Relaxed point defects in SnSi9 (P21)

Each is one defect in a periodic cell, named by the atoms that it adds and removes. Nearby atoms may have rearranged, and its site needn't be the most stable one. Unless it was free, the lattice is the bulk crystal's, which may come from another functional.

One Si vacancy (Si71Sn8, charge -3, atomic moments summing to 0.4 μB), loosely relaxed in r2SCAN+rVV10:
79
Lattice="-3.3754 6.4532 -9.7467 -3.3754 -6.4532 -9.7467 -13.4954 0 -0.0004" pbc="T T T"
Sn -14.823 -0.049 -17.757
Si -18.679 -0.868 -17.705
Si -12.289 -0.844 -17.557
Sn -7.692 -0.038 -17.606
Si -17.969 -0.065 -15.587
Si -11.239 -0.021 -15.607
Si -17.957 2.339 -15.569
Si -11.197 2.376 -15.571
Si -9.018 -0.863 -15.495
Si -15.76 -0.852 -15.444
Si -14.539 2.349 -13.804
Si -7.82 2.362 -13.784
Si -5.606 -3.272 -13.68
Si -12.368 -3.243 -13.674
Si -5.645 -0.872 -13.692
Si -12.368 -0.847 -13.685
Si -12.354 3.228 -13.683
Si -5.622 3.201 -13.685
Si -14.585 -0.014 -13.608
Si -7.864 -0.013 -13.625
Si -11.312 0.047 -11.765
Si -4.522 -0.032 -11.783
Si -11.435 -4.129 -11.708
Si -4.63 -4.136 -11.713
Sn -9.019 -3.227 -11.696
Si -15.742 -0.693 -11.653
Si -9.044 -0.632 -11.671
Si -4.65 2.339 -11.724
Sn -15.723 3.245 -11.689
Sn -9.049 3.259 -11.679
Sn -15.668 -3.303 -11.626
Si -11.504 2.431 -11.64
Si -12.424 -0.87 -9.918
Si -5.671 -0.883 -9.912
Si -5.661 5.585 -9.917
Si -5.616 -3.252 -9.763
Si -12.385 -3.208 -9.758
Si -5.626 3.219 -9.764
Si -12.52 3.533 -9.774
Si -13.626 6.049 -9.796
Si -7.865 6.437 -9.75
Si -14.59 -0.009 -9.724
Si -7.845 0.002 -9.738
Si -14.428 -4.38 -9.588
Si -7.801 -4.101 -9.588
Si -14.534 2.329 -9.577
Si -7.811 2.369 -9.587
Si -11.283 2.658 -7.909
Si -11.208 -3.898 -7.831
Si -4.407 -3.896 -7.842
Si -15.601 -3.313 -7.798
Si -15.522 -0.929 -7.78
Si -8.817 -0.86 -7.767
Sn -4.443 -0.012 -7.804
Sn -11.247 0.052 -7.818
Si -4.437 2.583 -7.826
Si -8.943 -3.232 -7.723
Si -15.657 3.235 -7.727
Si -8.977 3.236 -7.735
Si -12.366 -3.25 -5.886
Si -5.598 -3.243 -5.898
Si -12.36 3.232 -5.884
Si -5.623 3.217 -5.887
Si -14.607 -0.04 -5.799
Si -7.845 -0.016 -5.791
Si -14.571 2.358 -5.826
Si -7.848 2.382 -5.825
Si -12.417 -0.883 -5.694
Si -5.65 -0.869 -5.686
Si -11.176 2.334 -4.069
Si -4.429 2.342 -4.054
Si -2.253 -0.853 -3.881
Si -8.994 -0.824 -3.884
Si -11.224 -0.038 -3.867
Si -4.501 -0.022 -3.812
Si -1.036 -0.051 -1.994
Si -5.803 -0.603 -1.881
Si -12.163 -0.625 -1.77
Si -8.177 -0.045 -1.788

One interstitial Sn atom (Si72Sn9, charge +2), loosely relaxed in r2SCAN+rVV10:
81
Lattice="-3.3754 6.4532 -9.7467 -3.3754 -6.4532 -9.7467 -13.4954 0 -0.0004" pbc="T T T"
Si -18.002 0.006 -19.478
Si -18.933 -0.877 -17.514
Si -12.201 -0.875 -17.52
Sn -7.85 0.012 -17.529
Sn -14.751 -0.094 -17.334
Si -11.243 -0.012 -15.561
Si -11.213 2.366 -15.565
Si -18.043 -0.014 -15.53
Si -17.998 2.368 -15.546
Si -9.069 -0.873 -15.441
Si -15.922 -0.952 -15.255
Si -12.429 -3.205 -13.789
Si -14.585 2.35 -13.783
Si -7.827 2.362 -13.822
Si -5.635 -3.236 -13.693
Si -5.698 -0.856 -13.659
Si -12.425 -0.833 -13.693
Si -12.399 3.188 -13.705
Si -5.653 3.214 -13.677
Si -14.628 0.001 -13.564
Si -7.894 0.005 -13.618
Si -11.49 -4.048 -11.821
Sn -8.965 -3.152 -11.785
Si -11.331 -0.001 -11.775
Si -4.558 -0.001 -11.783
Si -4.675 -4.1 -11.74
Sn -15.755 -3.216 -11.701
Si -9.059 -0.586 -11.67
Si -4.686 2.35 -11.73
Si -11.45 2.363 -11.724
Sn -15.765 3.231 -11.675
Sn -9.022 3.21 -11.706
Si -15.792 -0.641 -11.631
Si -12.452 -0.849 -9.903
Si -5.683 -0.837 -9.915
Si -5.583 5.54 -9.906
Si -12.468 5.573 -9.906
Sn -10.148 -5.234 -9.781
Si -12.444 -3.206 -9.762
Si -5.547 -3.178 -9.776
Si -12.404 3.212 -9.755
Si -5.634 3.196 -9.767
Si -14.62 0 -9.707
Si -7.861 0.007 -9.745
Si -7.733 6.415 -9.749
Si -14.594 -4.1 -9.582
Si -7.706 -4.048 -9.602
Si -14.575 2.356 -9.572
Si -7.816 2.365 -9.601
Si -4.461 -3.866 -7.819
Si -15.573 -0.877 -7.759
Si -8.831 -0.86 -7.796
Sn -11.254 0.005 -7.791
Sn -4.488 0.009 -7.801
Si -11.226 2.59 -7.823
Si -4.469 2.582 -7.833
Si -11.283 -3.836 -7.728
Si -15.694 -3.232 -7.709
Si -8.934 -3.22 -7.71
Si -15.703 3.222 -7.721
Si -8.958 3.213 -7.747
Si -5.642 -3.226 -5.892
Si -7.844 2.373 -5.852
Si -12.415 3.173 -5.87
Si -5.643 3.226 -5.907
Si -12.446 -3.198 -5.793
Si -14.643 -0.014 -5.799
Si -7.869 -0.018 -5.834
Si -14.62 2.363 -5.822
Si -5.694 -0.872 -5.708
Si -12.463 -0.845 -5.674
Si -11.209 2.339 -4.061
Si -4.428 2.346 -4.114
Si -9.083 -0.895 -4.019
Si -2.284 -0.86 -3.924
Si -11.252 -0.005 -3.867
Si -4.477 -0.001 -3.911
Si -7.982 -0.05 -2.127
Si -5.628 -0.665 -1.979
Si -1.161 -0.002 -2.04
Si -12.398 -0.648 -1.924

One interstitial Sn atom (Si72Sn9, charge -2), relaxed in r2SCAN+rVV10:
81
Lattice="-3.3754 6.4532 -9.7467 -3.3754 -6.4532 -9.7467 -13.4954 0 -0.0004" pbc="T T T"
Si -12.056 -0.917 -17.561
Si -18.941 -0.86 -17.477
Sn -7.886 -0.013 -17.529
Sn -16.169 0.534 -17.347
Si -11.285 -0.012 -15.56
Si -11.245 2.373 -15.552
Si -17.982 2.332 -15.529
Si -9.103 -0.861 -15.415
Si -18.152 -0.069 -15.385
Si -15.944 -0.924 -15.286
Si -14.586 2.348 -13.786
Si -7.836 2.36 -13.78
Si -5.685 -3.273 -13.651
Si -12.385 -3.228 -13.671
Si -12.443 -0.841 -13.683
Si -12.414 3.216 -13.691
Si -5.652 3.218 -13.663
Si -5.809 -0.903 -13.555
Si -14.653 -0.008 -13.591
Si -7.962 0 -13.571
Si -11.373 0.035 -11.774
Si -11.455 -4.114 -11.699
Si -4.703 -4.109 -11.698
Sn -15.774 -3.227 -11.652
Sn -9.031 -3.236 -11.676
Si -9.129 -0.641 -11.651
Si -4.596 -0.025 -11.747
Si -4.718 2.334 -11.718
Si -11.454 2.407 -11.698
Sn -15.79 3.225 -11.691
Sn -9.015 3.26 -11.674
Si -15.817 -0.646 -11.645
Si -5.541 5.531 -9.959
Si -12.525 5.591 -9.975
Si -5.711 -0.87 -9.879
Si -12.521 -0.829 -9.937
Si -12.439 -3.177 -9.769
Si -7.887 0.006 -9.764
Si -5.645 3.194 -9.755
Si -7.653 6.403 -9.77
Si -5.647 -3.221 -9.735
Si -14.673 0.028 -9.707
Si -12.41 3.253 -9.711
Si -7.809 -4.128 -9.569
Si -14.586 2.39 -9.554
Si -7.832 2.357 -9.587
Si -14.584 -4.131 -9.548
Sn -10.337 -5.909 -9.083
Si -4.501 -3.882 -7.807
Si -11.231 -3.734 -7.799
Si -15.605 -0.889 -7.758
Si -8.832 -0.836 -7.804
Sn -11.291 0.01 -7.824
Sn -4.519 0.003 -7.775
Si -11.245 2.614 -7.794
Si -4.483 2.593 -7.802
Si -15.718 -3.266 -7.689
Si -8.91 -3.192 -7.708
Si -15.708 3.239 -7.692
Si -8.967 3.212 -7.725
Si -5.662 -3.244 -5.864
Si -7.892 -0.001 -5.853
Si -5.66 3.237 -5.865
Si -12.412 -3.192 -5.806
Si -14.681 -0.011 -5.794
Si -14.633 2.377 -5.794
Si -7.866 2.39 -5.81
Si -12.42 3.212 -5.849
Si -5.734 -0.881 -5.691
Si -12.485 -0.833 -5.676
Si -4.487 2.345 -4.06
Si -9.076 -0.865 -4.031
Si -11.202 2.382 -4.031
Si -2.353 -0.853 -3.922
Si -11.241 0.019 -3.918
Si -4.556 -0.009 -3.876
Si -7.983 -0.031 -2.109
Si -1.176 -0.009 -2.095
Si -12.446 -0.655 -2.033
Si -5.67 -0.616 -1.887
Si -11.355 -0.019 -0.049

One interstitial Sn atom (Si72Sn9, charge -4), loosely relaxed in r2SCAN+rVV10:
81
Lattice="-3.3754 6.4532 -9.7467 -3.3754 -6.4532 -9.7467 -13.4954 0 -0.0004" pbc="T T T"
Si -11.285 -0.018 -19.434
Sn -13.455 -0.408 -17.69
Si -18.971 -0.834 -17.536
Sn -7.908 0.007 -17.542
Sn -16.198 0.663 -17.483
Si -11.285 -0.052 -15.615
Si -11.237 2.347 -15.575
Si -18.013 2.365 -15.559
Si -15.932 -0.837 -15.394
Si -9.051 -0.823 -15.356
Si -18.17 -0.035 -15.449
Si -14.595 2.38 -13.826
Si -7.834 2.366 -13.778
Si -12.402 -3.224 -13.697
Si -5.7 -3.245 -13.668
Si -12.44 -0.841 -13.726
Si -14.649 0.023 -13.656
Si -12.406 3.21 -13.694
Si -5.659 3.24 -13.672
Si -5.768 -0.877 -13.579
Si -7.902 0.016 -13.515
Si -11.364 0.02 -11.797
Si -4.576 0.004 -11.755
Si -11.492 -4.079 -11.715
Si -4.703 -4.076 -11.731
Sn -15.773 -3.212 -11.695
Sn -9.051 -3.245 -11.66
Si -15.8 -0.622 -11.688
Si -11.469 2.388 -11.711
Si -4.743 2.369 -11.702
Sn -15.812 3.249 -11.723
Sn -9.035 3.254 -11.678
Si -9.114 -0.642 -11.619
Si -5.686 5.642 -9.967
Si -5.694 -0.866 -9.896
Si -12.502 -0.83 -9.942
Si -12.493 5.635 -9.897
Si -12.427 -3.183 -9.767
Si -5.662 -3.227 -9.762
Si -14.66 0.038 -9.742
Si -7.87 -0.004 -9.73
Si -12.437 3.283 -9.748
Si -5.677 3.288 -9.736
Si -14.594 -4.125 -9.58
Si -7.834 2.347 -9.594
Si -14.602 2.402 -9.588
Si -7.822 -4.118 -9.548
Si -4.516 -3.866 -7.825
Si -11.186 -3.8 -7.842
Si -15.609 -0.861 -7.788
Si -8.83 -0.85 -7.762
Sn -11.274 0.044 -7.838
Sn -4.518 0.04 -7.792
Si -4.491 2.64 -7.81
Si -11.251 2.655 -7.84
Si -7.45 5.011 -7.773
Si -15.743 -3.24 -7.726
Si -8.926 -3.213 -7.711
Si -8.976 3.204 -7.725
Si -15.713 3.263 -7.72
Si -12.409 -3.187 -5.882
Si -5.66 -3.241 -5.869
Si -12.424 3.274 -5.902
Si -5.672 3.285 -5.878
Si -14.665 0.018 -5.822
Si -7.878 -0.009 -5.79
Si -14.637 2.413 -5.813
Si -7.863 2.375 -5.808
Si -5.711 -0.873 -5.692
Si -12.472 -0.827 -5.718
Si -11.215 2.4 -4.085
Si -4.501 2.37 -4.06
Si -2.345 -0.824 -3.954
Si -9.046 -0.843 -3.926
Si -11.238 0.029 -3.931
Si -4.546 0.011 -3.874
Si -12.493 -0.627 -2.062
Si -1.211 0.028 -2.104
Si -7.965 0.016 -1.997
Si -5.683 -0.619 -1.898
Si -11.371 -0.018 -0.114

One interstitial Sn atom (Si72Sn9, charge +1, atomic moments summing to 0.3 μB), loosely relaxed in r2SCAN+rVV10:
81
Lattice="-3.3754 6.4532 -9.7467 -3.3754 -6.4532 -9.7467 -13.4954 0 -0.0004" pbc="T T T"
Si -17.994 0.004 -19.483
Si -18.91 -0.876 -17.509
Si -12.211 -0.872 -17.528
Sn -7.835 0.006 -17.532
Sn -14.766 -0.093 -17.344
Si -11.248 -0.007 -15.574
Si -11.216 2.37 -15.568
Si -18.034 -0.013 -15.523
Si -17.993 2.371 -15.536
Si -9.072 -0.869 -15.449
Si -15.918 -0.957 -15.25
Si -12.426 -3.203 -13.784
Si -14.588 2.343 -13.778
Si -7.829 2.367 -13.815
Si -5.638 -3.237 -13.686
Si -5.702 -0.854 -13.659
Si -12.42 -0.831 -13.699
Si -12.406 3.178 -13.708
Si -5.65 3.218 -13.675
Si -14.627 -0.008 -13.562
Si -7.901 0.007 -13.621
Si -11.483 -4.066 -11.834
Sn -8.96 -3.166 -11.774
Si -11.331 -0.001 -11.78
Si -4.559 0.001 -11.784
Si -4.669 -4.097 -11.734
Sn -15.749 -3.217 -11.696
Si -9.064 -0.596 -11.676
Si -11.454 2.365 -11.722
Si -4.683 2.354 -11.731
Sn -15.76 3.231 -11.668
Sn -9.027 3.221 -11.699
Si -15.793 -0.644 -11.627
Si -12.454 -0.854 -9.91
Si -5.683 -0.829 -9.916
Si -5.578 5.537 -9.903
Si -12.456 5.585 -9.936
Sn -10.138 -5.237 -9.793
Si -12.426 -3.214 -9.768
Si -5.538 -3.169 -9.771
Si -7.869 0.005 -9.751
Si -12.396 3.224 -9.752
Si -5.637 3.193 -9.768
Si -14.618 0.003 -9.703
Si -7.719 6.419 -9.737
Si -14.584 -4.1 -9.579
Si -7.693 -4.053 -9.573
Si -14.562 2.361 -9.56
Si -7.822 2.364 -9.604
Si -4.458 -3.868 -7.818
Si -15.584 -0.88 -7.762
Si -8.834 -0.859 -7.801
Sn -11.262 -0.002 -7.795
Sn -4.497 0.013 -7.801
Si -11.231 2.586 -7.823
Si -4.466 2.588 -7.833
Si -11.278 -3.833 -7.722
Si -15.691 -3.237 -7.705
Si -8.934 -3.219 -7.709
Si -15.695 3.227 -7.715
Si -8.96 3.213 -7.744
Si -5.641 -3.227 -5.891
Si -12.417 3.168 -5.87
Si -5.643 3.228 -5.906
Si -12.445 -3.195 -5.776
Si -14.654 -0.012 -5.804
Si -7.879 -0.022 -5.84
Si -14.624 2.364 -5.818
Si -7.844 2.371 -5.847
Si -5.703 -0.871 -5.704
Si -12.477 -0.844 -5.673
Si -11.207 2.339 -4.06
Si -4.432 2.346 -4.112
Si -9.106 -0.91 -4.042
Si -2.289 -0.855 -3.924
Si -11.262 -0.009 -3.874
Si -4.487 -0.002 -3.907
Si -7.979 -0.052 -2.165
Si -5.631 -0.649 -1.965
Si -1.164 -0.003 -2.041
Si -12.402 -0.645 -1.925

One interstitial Sn atom (Si72Sn9, charge -1, atomic moments summing to 0.3 μB), relaxed in r2SCAN+rVV10:
81
Lattice="-3.3754 6.4532 -9.7467 -3.3754 -6.4532 -9.7467 -13.4954 0 -0.0004" pbc="T T T"
Si -12.057 -0.916 -17.559
Si -18.965 -0.858 -17.474
Sn -7.895 -0.002 -17.522
Sn -16.159 0.551 -17.346
Si -11.285 -0.012 -15.557
Si -17.994 2.329 -15.528
Si -11.244 2.371 -15.548
Si -9.108 -0.866 -15.417
Si -18.147 -0.076 -15.386
Si -15.936 -0.925 -15.286
Si -14.585 2.35 -13.783
Si -7.842 2.352 -13.785
Si -5.683 -3.272 -13.651
Si -12.398 -3.23 -13.676
Si -12.444 -0.844 -13.683
Si -12.412 3.217 -13.687
Si -5.661 3.21 -13.662
Si -5.807 -0.904 -13.554
Si -14.65 -0.005 -13.588
Si -7.963 -0.005 -13.573
Si -11.369 0.029 -11.774
Si -11.45 -4.104 -11.701
Si -4.704 -4.111 -11.7
Sn -15.777 -3.228 -11.662
Sn -9.027 -3.228 -11.683
Si -4.596 -0.025 -11.747
Si -4.713 2.333 -11.713
Si -11.459 2.397 -11.701
Sn -15.788 3.228 -11.687
Sn -9.025 3.25 -11.681
Si -15.821 -0.647 -11.648
Si -9.122 -0.639 -11.645
Si -5.54 5.534 -9.951
Si -12.532 5.588 -9.981
Si -5.711 -0.872 -9.878
Si -12.519 -0.821 -9.933
Si -12.44 -3.168 -9.772
Si -7.884 0.007 -9.757
Si -5.642 3.195 -9.751
Si -7.66 6.398 -9.772
Si -5.651 -3.224 -9.741
Si -14.676 0.024 -9.71
Si -12.418 3.247 -9.72
Si -7.812 -4.131 -9.584
Si -14.596 2.384 -9.557
Si -7.83 2.359 -9.588
Si -14.581 -4.121 -9.548
Sn -10.343 -5.893 -9.081
Si -4.498 -3.876 -7.807
Si -11.237 -3.715 -7.803
Si -15.599 -0.889 -7.755
Si -8.838 -0.842 -7.801
Sn -11.286 0.017 -7.823
Sn -4.514 -0.001 -7.775
Si -11.241 2.615 -7.801
Si -4.489 2.583 -7.802
Si -15.718 -3.261 -7.689
Si -8.912 -3.203 -7.713
Si -15.721 3.237 -7.694
Si -8.966 3.214 -7.727
Si -5.662 -3.243 -5.864
Si -12.423 3.212 -5.859
Si -5.666 3.23 -5.869
Si -12.423 -3.197 -5.806
Si -14.67 -0.012 -5.793
Si -7.89 -0.005 -5.845
Si -14.634 2.376 -5.795
Si -7.872 2.385 -5.812
Si -5.727 -0.88 -5.69
Si -12.476 -0.834 -5.681
Si -4.483 2.344 -4.06
Si -9.064 -0.862 -4.011
Si -11.21 2.379 -4.04
Si -2.341 -0.859 -3.924
Si -11.238 0.018 -3.909
Si -4.54 -0.01 -3.879
Si -7.967 -0.017 -2.098
Si -1.171 -0.008 -2.087
Si -12.437 -0.653 -2.018
Si -5.659 -0.624 -1.901
Si -11.354 -0.007 -0.034

One interstitial Sn atom (Si72Sn9, charge -3, atomic moments summing to 0.3 μB), loosely relaxed in r2SCAN+rVV10:
81
Lattice="-3.3754 6.4532 -9.7467 -3.3754 -6.4532 -9.7467 -13.4954 0 -0.0004" pbc="T T T"
Si -11.287 -0.023 -19.438
Sn -13.456 -0.425 -17.645
Si -18.976 -0.836 -17.531
Sn -7.899 0.016 -17.541
Sn -16.193 0.676 -17.494
Si -11.275 -0.051 -15.599
Si -11.236 2.35 -15.57
Si -18.013 2.362 -15.557
Si -18.153 -0.039 -15.452
Si -15.906 -0.834 -15.401
Si -9.045 -0.822 -15.368
Si -14.592 2.384 -13.823
Si -7.838 2.365 -13.781
Si -12.414 -3.229 -13.697
Si -5.696 -3.242 -13.669
Si -12.443 -0.846 -13.719
Si -12.405 3.217 -13.693
Si -5.666 3.237 -13.673
Si -5.76 -0.874 -13.582
Si -14.644 0.026 -13.647
Si -7.899 0.015 -13.521
Si -11.361 0.016 -11.797
Si -4.581 0.007 -11.753
Si -11.48 -4.074 -11.717
Si -4.707 -4.078 -11.732
Sn -15.781 -3.211 -11.696
Sn -9.043 -3.24 -11.667
Si -15.806 -0.622 -11.69
Si -11.475 2.383 -11.717
Si -4.739 2.371 -11.699
Sn -9.046 3.249 -11.683
Sn -15.811 3.253 -11.72
Si -9.107 -0.641 -11.621
Si -5.685 5.646 -9.962
Si -5.702 -0.869 -9.897
Si -12.498 -0.826 -9.94
Si -12.503 5.63 -9.909
Si -12.418 -3.177 -9.769
Si -5.667 -3.232 -9.766
Si -12.445 3.277 -9.759
Si -14.661 0.035 -9.746
Si -7.875 -0.004 -9.727
Si -5.681 3.289 -9.736
Si -14.584 -4.119 -9.579
Si -7.828 -4.12 -9.559
Si -7.838 2.349 -9.594
Si -14.611 2.398 -9.591
Si -4.504 -3.859 -7.826
Si -11.186 -3.788 -7.843
Si -15.604 -0.859 -7.785
Si -8.84 -0.851 -7.762
Sn -11.275 0.046 -7.835
Sn -4.517 0.033 -7.793
Si -11.255 2.65 -7.845
Si -4.499 2.63 -7.815
Si -7.449 5.012 -7.766
Si -15.732 -3.236 -7.724
Si -8.927 -3.217 -7.715
Si -8.979 3.204 -7.723
Si -15.726 3.259 -7.721
Si -12.412 -3.187 -5.884
Si -5.657 -3.24 -5.871
Si -12.423 3.274 -5.905
Si -5.678 3.281 -5.886
Si -14.661 0.018 -5.818
Si -7.883 -0.009 -5.79
Si -14.636 2.414 -5.813
Si -7.871 2.374 -5.81
Si -5.712 -0.87 -5.69
Si -12.471 -0.827 -5.715
Si -11.225 2.399 -4.086
Si -4.493 2.369 -4.064
Si -2.345 -0.828 -3.957
Si -9.044 -0.838 -3.922
Si -11.24 0.03 -3.925
Si -4.543 0.01 -3.872
Si -12.489 -0.624 -2.051
Si -1.213 0.027 -2.102
Si -7.961 0.02 -1.997
Si -5.685 -0.622 -1.902
Si -11.369 -0.014 -0.106

One interstitial Si atom (Si73Sn8, charge -2), loosely relaxed in r2SCAN+rVV10:
81
Lattice="-3.3754 6.4532 -9.7467 -3.3754 -6.4532 -9.7467 -13.4954 0 -0.0004" pbc="T T T"
Sn -13.727 0.44 -18.704
Si -11.994 -0.964 -17.525
Si -18.913 -0.86 -17.49
Sn -7.864 -0.024 -17.541
Si -16.162 0.466 -17.41
Si -11.248 2.363 -15.556
Si -15.859 -0.831 -15.492
Si -18.076 -0.045 -15.454
Si -11.243 -0.025 -15.533
Si -17.99 2.335 -15.539
Si -9.066 -0.876 -15.417
Si -14.573 2.345 -13.779
Si -7.837 2.345 -13.781
Si -5.663 -3.269 -13.659
Si -12.376 -3.244 -13.659
Si -12.423 -0.854 -13.675
Si -14.636 -0.014 -13.663
Si -12.402 3.216 -13.685
Si -5.656 3.205 -13.67
Si -5.742 -0.891 -13.607
Si -7.914 -0.017 -13.582
Si -11.35 0.023 -11.763
Si -4.575 -0.032 -11.761
Si -11.45 -4.136 -11.684
Si -4.707 -4.118 -11.698
Sn -9.025 -3.256 -11.666
Sn -15.772 -3.244 -11.655
Si -15.798 -0.66 -11.7
Si -9.097 -0.657 -11.659
Si -4.698 2.33 -11.722
Si -11.451 2.403 -11.687
Sn -15.772 3.234 -11.687
Sn -9.008 3.241 -11.667
Si -5.552 5.528 -9.965
Si -12.488 -0.857 -9.922
Si -5.696 -0.889 -9.894
Si -14.646 0.013 -9.751
Si -7.874 -0.025 -9.753
Si -5.631 3.187 -9.758
Si -12.519 5.609 -9.845
Si -7.672 6.393 -9.765
Si -12.43 -3.212 -9.749
Si -5.66 -3.239 -9.731
Si -12.401 3.253 -9.693
Si -7.812 2.33 -9.582
Si -14.575 2.378 -9.558
Si -14.577 -4.135 -9.543
Si -7.83 -4.144 -9.547
Si -11.331 -3.906 -7.773
Si -4.492 -3.891 -7.807
Si -15.59 -0.882 -7.787
Si -8.821 -0.884 -7.789
Sn -11.264 -0.013 -7.816
Sn -4.513 -0.007 -7.786
Si -11.221 2.583 -7.796
Si -4.47 2.583 -7.803
Si -15.713 -3.255 -7.697
Si -8.994 -3.247 -7.699
Si -15.697 3.236 -7.695
Si -8.942 3.175 -7.715
Si -5.661 -3.257 -5.867
Si -5.645 3.22 -5.86
Si -12.394 3.257 -5.879
Si -12.428 -3.225 -5.799
Si -14.658 -0.013 -5.813
Si -7.883 -0.027 -5.837
Si -14.603 2.384 -5.801
Si -7.85 2.364 -5.797
Si -12.469 -0.861 -5.687
Si -5.718 -0.894 -5.692
Si -4.467 2.336 -4.052
Si -9.062 -0.861 -3.994
Si -11.202 2.391 -4.046
Si -2.343 -0.861 -3.937
Si -11.239 0.019 -3.926
Si -4.548 -0.022 -3.868
Si -1.172 -0.02 -2.1
Si -12.429 -0.64 -2.018
Si -7.992 -0.055 -2.035
Si -5.674 -0.635 -1.877
Si -11.333 -0.015 -0.028

One interstitial Si atom (Si73Sn8, charge -4), loosely relaxed in r2SCAN+rVV10:
81
Lattice="-3.3754 6.4532 -9.7467 -3.3754 -6.4532 -9.7467 -13.4954 0 -0.0004" pbc="T T T"
Si -11.281 -0.015 -19.417
Sn -13.582 -0.338 -17.577
Si -18.94 -0.838 -17.535
Sn -7.882 -0.003 -17.537
Si -16.259 0.657 -17.513
Si -15.818 -0.738 -15.6
Si -11.251 -0.04 -15.579
Si -18.012 2.366 -15.558
Si -11.246 2.357 -15.566
Si -18.081 -0.015 -15.504
Si -9.028 -0.824 -15.35
Si -14.596 2.382 -13.81
Si -7.835 2.363 -13.772
Si -12.398 -3.224 -13.684
Si -5.678 -3.231 -13.661
Si -12.428 -0.836 -13.709
Si -14.644 0.025 -13.711
Si -12.41 3.218 -13.676
Si -5.661 3.239 -13.668
Si -5.71 -0.855 -13.616
Si -7.864 0.01 -13.517
Si -11.357 0.025 -11.768
Si -4.57 0.007 -11.753
Si -11.483 -4.081 -11.701
Si -4.702 -4.076 -11.715
Sn -15.764 -3.218 -11.665
Sn -9.043 -3.239 -11.655
Si -15.793 -0.622 -11.724
Si -11.48 2.406 -11.683
Si -4.731 2.377 -11.692
Sn -9.032 3.243 -11.664
Sn -15.8 3.264 -11.705
Si -9.097 -0.636 -11.62
Si -5.688 5.642 -9.955
Si -12.48 -0.863 -9.912
Si -5.695 -0.876 -9.895
Si -14.638 0.034 -9.769
Si -12.408 -3.228 -9.729
Si -5.67 -3.236 -9.744
Si -7.872 -0.022 -9.707
Si -12.426 3.321 -9.705
Si -5.673 3.29 -9.726
Si -12.431 5.708 -9.717
Si -7.821 2.33 -9.578
Si -14.583 2.406 -9.581
Si -14.568 -4.136 -9.536
Si -7.84 -4.115 -9.529
Si -11.248 -4.013 -7.814
Si -4.506 -3.872 -7.813
Si -15.605 -0.848 -7.801
Sn -11.263 0.035 -7.82
Sn -4.522 0.038 -7.783
Si -11.226 2.639 -7.824
Si -4.484 2.639 -7.802
Si -7.51 5.047 -7.76
Si -15.735 -3.224 -7.716
Si -9.002 -3.249 -7.695
Si -8.837 -0.878 -7.733
Si -8.953 3.191 -7.707
Si -15.703 3.259 -7.712
Si -12.415 -3.234 -5.888
Si -5.661 -3.242 -5.863
Si -12.406 3.327 -5.922
Si -5.664 3.285 -5.869
Si -14.652 0.017 -5.825
Si -7.882 -0.023 -5.756
Si -14.611 2.423 -5.806
Si -7.854 2.362 -5.791
Si -12.465 -0.86 -5.718
Si -5.706 -0.875 -5.669
Si -11.222 2.427 -4.084
Si -4.482 2.379 -4.051
Si -9.053 -0.836 -3.874
Si -2.336 -0.822 -3.948
Si -11.249 0.041 -3.927
Si -4.54 0.017 -3.848
Si -1.2 0.023 -2.088
Si -12.468 -0.605 -2.022
Si -5.688 -0.626 -1.871
Si -7.972 0.013 -1.926
Si -11.319 -0.011 -0.07

One interstitial Si atom (Si73Sn8, charge +1, atomic moments summing to 0.4 μB), loosely relaxed in r2SCAN+rVV10:
81
Lattice="-3.3754 6.4532 -9.7467 -3.3754 -6.4532 -9.7467 -13.4954 0 -0.0004" pbc="T T T"
Si -18.92 -0.894 -17.525
Si -12.168 -0.884 -17.534
Sn -14.596 -0.018 -17.545
Sn -7.85 -0.025 -17.546
Si -17.968 -0.052 -15.554
Si -11.213 -0.04 -15.563
Si -11.187 2.342 -15.568
Si -17.961 2.339 -15.527
Si -15.782 -0.889 -15.429
Si -9.035 -0.892 -15.427
Si -14.496 2.301 -13.766
Si -7.797 2.328 -13.809
Si -12.334 -3.264 -13.711
Si -5.603 -3.267 -13.687
Si -12.367 -0.882 -13.692
Si -5.627 -0.879 -13.675
Si -12.333 3.192 -13.694
Si -5.627 3.191 -13.662
Si -14.571 -0.051 -13.605
Si -7.832 -0.029 -13.616
Si -11.363 -4.169 -11.79
Si -11.254 0.014 -11.828
Si -4.523 -0.026 -11.777
Si -4.659 -4.126 -11.722
Sn -15.734 -3.245 -11.699
Sn -8.972 -3.239 -11.706
Si -15.754 -0.672 -11.666
Si -9.01 -0.662 -11.678
Si -4.654 2.332 -11.711
Si -11.381 2.36 -11.729
Sn -15.724 3.203 -11.69
Sn -8.962 3.215 -11.698
Si -12.37 -0.896 -9.946
Si -5.675 -0.9 -9.936
Si -12.407 5.565 -9.916
Si -5.667 5.56 -9.909
Si -12.321 -3.262 -9.826
Si -5.628 -3.251 -9.775
Si -7.836 -0.02 -9.75
Si -12.361 3.203 -9.768
Si -5.615 3.208 -9.758
Si -14.568 -0.026 -9.74
Si -14.573 6.425 -9.731
Si -7.833 6.433 -9.745
Si -14.52 -4.115 -9.599
Si -7.795 -4.12 -9.596
Si -14.527 2.338 -9.577
Si -7.782 2.333 -9.594
Si -11.182 -3.872 -7.829
Si -4.48 -3.902 -7.837
Si -13.355 -1.999 -7.829
Si -8.741 -0.907 -7.775
Sn -11.143 0.003 -7.797
Sn -4.546 0.014 -7.817
Si -11.196 2.587 -7.824
Si -4.441 2.586 -7.824
Si -15.694 -3.276 -7.709
Si -8.906 -3.255 -7.723
Si -15.605 -0.869 -7.75
Si -15.662 3.195 -7.719
Si -8.917 3.201 -7.741
Si -5.608 -3.254 -5.881
Si -12.353 3.2 -5.869
Si -5.607 3.205 -5.878
Si -12.365 -3.273 -5.815
Si -14.614 -0.031 -5.772
Si -7.827 -0.033 -5.805
Si -14.559 2.362 -5.813
Si -7.813 2.352 -5.841
Si -5.652 -0.898 -5.676
Si -12.421 -0.899 -5.648
Si -11.143 2.346 -4.052
Si -4.407 2.336 -4.065
Si -8.999 -0.882 -3.944
Si -2.267 -0.88 -3.9
Si -4.462 -0.019 -3.865
Si -11.183 -0.001 -3.843
Si -7.888 -0.062 -2.047
Si -1.148 -0.03 -2.014
Si -12.375 -0.658 -1.92
Si -5.623 -0.669 -1.927
